Relaxed point defects in Hf2N2Ca (R-3m)

Each is one defect in a periodic cell, named by the atoms that it adds and removes. Nearby atoms may have rearranged, and its site needn't be the most stable one. Unless it was free, the lattice is the bulk crystal's, which may come from another functional.

One interstitial He atom (Ca14HeHf28N28, net moment 0.9 μB), relaxed in r2SCAN with the lattice free:
71
Lattice="-8.165 -2.8285 0 14.6971 -2.8285 0 24.4951 -4.7141 16.5892" pbc="T T T"
Hf 4.895 -4.721 1.257
Hf 8.161 -4.72 1.257
Hf 11.427 -4.721 1.258
Hf -0.004 -1.892 1.257
Hf 3.263 -1.892 1.258
Hf 6.528 -1.892 1.258
Hf 9.794 -1.892 1.257
N 9.795 -5.663 2.582
N -1.637 -2.836 2.582
N 1.63 -2.836 2.581
N 4.894 -2.835 2.582
N 8.161 -2.834 2.581
N 11.426 -2.836 2.581
N 14.693 -2.835 2.581
Hf -0.004 -3.777 3.83
Hf 3.263 -3.778 3.83
Hf 6.528 -3.778 3.827
Hf 9.793 -3.778 3.83
Hf 13.06 -3.778 3.827
Hf 16.326 -3.778 3.827
Hf 19.592 -3.778 3.83
N 4.896 -4.721 5.071
N 8.16 -4.721 5.071
N 11.426 -4.72 5.075
N 14.693 -4.72 5.071
N 17.959 -4.722 5.075
N 6.529 -1.891 5.075
N 9.794 -1.892 5.075
Ca 9.794 -5.666 6.544
Ca 13.058 -5.662 6.544
Ca 16.327 -5.663 6.543
Ca 19.594 -5.662 6.544
Ca 8.16 -2.835 6.543
Ca 11.427 -2.836 6.543
Ca 14.693 -2.835 6.524
He 14.693 -2.835 8.863
Ca 11.429 -4.723 10.027
Ca 17.959 -4.718 10.027
Ca 21.222 -4.722 10.027
Ca 24.491 -4.721 10.032
Ca 19.567 -7.534 10.066
Ca 22.884 -7.535 10.066
Ca 14.692 -4.75 10.066
N 24.496 -8.49 11.503
N 13.059 -5.668 11.503
N 16.327 -5.668 11.504
N 19.588 -5.66 11.503
N 22.861 -5.661 11.504
N 26.12 -5.662 11.504
N 29.39 -5.664 11.49
Hf 21.226 -6.605 12.75
Hf 27.756 -6.607 12.75
Hf 31.024 -6.608 12.75
Hf 19.592 -3.778 12.747
Hf 14.693 -6.611 12.753
Hf 17.955 -6.604 12.753
Hf 24.495 -6.604 12.753
N 22.857 -7.55 13.995
N 19.594 -7.549 13.995
N 26.126 -7.549 13.996
N 29.39 -7.548 13.995
N 32.655 -7.548 13.996
N 21.224 -4.723 13.996
N 24.491 -4.721 13.998
Hf 24.491 -8.491 15.319
Hf 27.758 -8.492 15.319
Hf 31.022 -8.491 15.321
Hf 19.592 -5.664 15.319
Hf 22.858 -5.665 15.321
Hf 26.125 -5.663 15.321
Hf 29.39 -5.664 15.318
